Relaxed crystal structures

Ba2FeCrO5 (P4/nmm), relaxed in r2SCAN+U:
{"group": "P4/nmm", "origin": 2, "cell": {"a": 5.629, "c": 8.089}, "sites": [["Ba", "2a", 0.75, 0.25, 0], ["Ba", "2b", 0.75, 0.25, 0.5], ["Fe", "2c", 0.25, 0.25, 0.2278], ["Cr", "2c", 0.25, 0.25, 0.7661], ["O", "2c", 0.25, 0.25, 0.9958], ["O", "8j", 0.002, 0.002, 0.7309]]}

Ba2FeCrO5 (P-6m2), relaxed in r2SCAN+U:
{"group": "P-6m2", "cell": {"a": 5.778, "c": 9.893}, "sites": [["Ba", "1c", "1/3", "2/3", 0], ["Ba", "1f", "2/3", "1/3", 0.5], ["Ba", "2g", 0, 0, 0.3063], ["Fe", "2i", "2/3", "1/3", 0.1841], ["Cr", "2h", "1/3", "2/3", 0.3674], ["O", "1e", "2/3", "1/3", 0], ["O", "6n", 0.4922, 0.5078, 0.247], ["O", "3k", 0.1821, 0.8179, 0.5]]}

Ba2FeCrO5 (Imma), relaxed in r2SCAN+U:
{"group": "Imma", "cell": {"a": 5.781, "b": 15.319, "c": 5.86}, "sites": [["Ba", "8h", 0, 0.1159, 0.4999], ["Fe", "4e", 0, 0.25, 0.0514], ["Cr", "4a", 0, 0, 0], ["O", "4c", 0.25, 0.25, 0.25], ["O", "8g", 0.25, 0.0075, 0.25], ["O", "8h", 0, 0.1344, 0.9515]]}

Ba2FeCrO5 (P63/mmc), relaxed in r2SCAN+U:
{"group": "P6_3/mmc", "cell": {"a": 5.726, "c": 19.561}, "sites": [["Ba", "2a", 0, 0, 0], ["Ba", "4f", "1/3", "2/3", 0.1045], ["Ba", "2d", "2/3", "1/3", 0.25], ["Cr", "4f", "2/3", "1/3", 0.061], ["Fe", "4e", 0, 0, 0.1567], ["O", "6g", 0.5, 0, 0], ["O", "12k", 0.8242, 0.1758, 0.1249], ["O", "2b", 0, 0, 0.25]]}

Sr2FeCrO5 (P-6m2), relaxed in r2SCAN+U:
{"group": "P-6m2", "cell": {"a": 5.651, "c": 9.762}, "sites": [["Sr", "1c", "1/3", "2/3", 0], ["Sr", "1f", "2/3", "1/3", 0.5], ["Sr", "2g", 0, 0, 0.3183], ["Fe", "2i", "2/3", "1/3", 0.1845], ["Cr", "2h", "1/3", "2/3", 0.3679], ["O", "1e", "2/3", "1/3", 0], ["O", "6n", 0.4905, 0.5095, 0.2474], ["O", "3k", 0.1766, 0.8234, 0.5]]}

Sr2FeCrO5 (P63/mmc), relaxed in r2SCAN+U:
{"group": "P6_3/mmc", "cell": {"a": 5.606, "c": 19.369}, "sites": [["Sr", "2a", 0, 0, 0], ["Sr", "4f", "1/3", "2/3", 0.0972], ["Sr", "2d", "2/3", "1/3", 0.25], ["Cr", "4f", "2/3", "1/3", 0.0615], ["Fe", "4e", 0, 0, 0.1568], ["O", "6g", 0.5, 0, 0], ["O", "12k", 0.8229, 0.1771, 0.125], ["O", "2b", 0, 0, 0.25]]}

Ba2FeCrO5 (Pmc21), relaxed in r2SCAN+U:
{"group": "Pmc2_1", "cell": {"a": 9.713, "b": 5.765, "c": 10.015}, "sites": [["Ba", "2a", 0, 0.2445, 0], ["Ba", "2b", 0.5, 0.2137, 0.3274], ["Ba", "4c", 0.1988, 0.2505, 0.6652], ["Fe", "4c", 0.3257, 0.2456, 0.0011], ["Cr", "4c", 0.1346, 0.2535, 0.3327], ["O", "2a", 0, 0.0362, 0.2558], ["O", "2a", 0, 0.2554, 0.4856], ["O", "2a", 0, 0.4909, 0.2659], ["O", "2b", 0.5, 0.1247, 0.0375], ["O", "4c", 0.245, 0.2615, 0.168], ["O", "4c", 0.2458, 0.0075, 0.903], ["O", "4c", 0.2808, 0.4772, 0.4135]]}

Ba2FeCrO5 (P-3m1), relaxed in r2SCAN+U:
{"group": "P-3m1", "cell": {"a": 5.773, "c": 19.986}, "sites": [["Cr", "1a", 0, 0, 0], ["Cr", "1b", 0, 0, 0.5], ["Cr", "2c", 0, 0, 0.3728], ["Fe", "2d", "2/3", "1/3", 0.0972], ["Fe", "2d", "2/3", "1/3", 0.2821], ["Ba", "2d", "1/3", "2/3", 0.0547], ["Ba", "2c", 0, 0, 0.2068], ["Ba", "2d", "1/3", "2/3", 0.3461], ["Ba", "2d", "2/3", "1/3", 0.4576], ["O", "6i", 0.8377, 0.1623, 0.059], ["O", "2d", "2/3", "1/3", 0.1882], ["O", "6i", 0.8429, 0.1571, 0.3092], ["O", "6i", 0.1519, 0.8481, 0.436]]}

Ba2FeCrO5 (P-62m), relaxed in r2SCAN+U:
{"group": "P-62m", "cell": {"a": 10.004, "c": 9.724}, "sites": [["Ba", "3f", 0.3028, 0, 0], ["Ba", "3g", 0.669, 0, 0.5], ["Ba", "2e", 0, 0, 0.3034], ["Ba", "4h", "1/3", "2/3", 0.301], ["Fe", "6i", 0.6714, 0, 0.1752], ["Cr", "6i", 0.3374, 0, 0.3656], ["O", "3f", 0.7491, 0, 0], ["O", "6i", 0.4906, 0, 0.223], ["O", "12l", 0.8361, 0.1724, 0.2537], ["O", "3g", 0.1871, 0, 0.5], ["O", "6k", 0.4913, 0.1486, 0.5]]}

Ba2FeCrO5 (Pmma), relaxed in r2SCAN+U:
{"group": "Pmma", "cell": {"a": 9.834, "b": 5.776, "c": 9.869}, "sites": [["Ba", "2b", 0, 0.5, 0], ["Ba", "2c", 0, 0, 0.5], ["Ba", "2e", 0.25, 0, 0.8026], ["Ba", "2f", 0.25, 0.5, 0.3551], ["Fe", "4i", 0.0711, 0, 0.1755], ["Cr", "4j", 0.117, 0.5, 0.6645], ["O", "2a", 0, 0, 0], ["O", "2d", 0, 0.5, 0.5], ["O", "8l", 1, 0.2626, 0.2514], ["O", "2e", 0.25, 0, 0.2189], ["O", "2f", 0.25, 0.5, 0.8296], ["O", "4k", 0.25, 0.2707, 0.5871]]}

Ba2FeCrO5 (Ima2), relaxed in r2SCAN+U:
{"group": "Ima2", "cell": {"a": 19.468, "b": 5.767, "c": 10.012}, "sites": [["Ba", "4a", 0, 0, 0], ["Ba", "4b", 0.25, 0.9601, 0.327], ["Ba", "8c", 0.0991, 0.0031, 0.665], ["Fe", "8c", 0.1626, 0.9991, 0.0005], ["Cr", "8c", 0.0672, 0.9954, 0.3323], ["O", "4a", 0, 0, 0.4852], ["O", "8c", 0.0016, 0.2276, 0.2607], ["O", "4b", 0.25, 0.8826, 0.0363], ["O", "8c", 0.122, 0.0042, 0.1673], ["O", "8c", 0.1238, 0.762, 0.901], ["O", "8c", 0.1393, 0.2227, 0.414]]}

Ba2FeCrO5 (Cm), relaxed in r2SCAN+U:
{"group": "Cm", "cell": {"a": 11.546, "b": 19.493, "c": 5.771, "beta": 119.89}, "sites": [["Ba", "2a", 0, 0, 0], ["Ba", "2a", 0.4719, 0, 0.9107], ["Ba", "4b", 0.1492, 0.2492, 0.6119], ["Ba", "4b", 0.3122, 0.3508, 0.278], ["Ba", "4b", 0.3218, 0.1526, 0.2844], ["Fe", "4b", 0.1411, 0.4122, 0.6037], ["Fe", "4b", 0.1591, 0.0879, 0.6253], ["Cr", "4b", 0.4831, 0.3242, 0.9517], ["Cr", "4b", 0.4842, 0.19, 0.9467], ["O", "2a", 0.2043, 0, 0.5684], ["O", "2a", 0.566, 0, 0.5454], ["O", "4b", 0.0535, 0.1229, 0.2858], ["O", "4b", 0.0662, 0.37, 0.2708], ["O", "4b", 0.0693, 0.3693, 0.7921], ["O", "4b", 0.0774, 0.1092, 0.8255], ["O", "4b", 0.1333, 0.2431, 0.1015], ["O", "4b", 0.3244, 0.1303, 0.7866], ["O", "4b", 0.3239, 0.3914, 0.7851], ["O", "4b", 0.4027, 0.2556, 0.0871], ["O", "4b", 0.4111, 0.2577, 0.645]]}
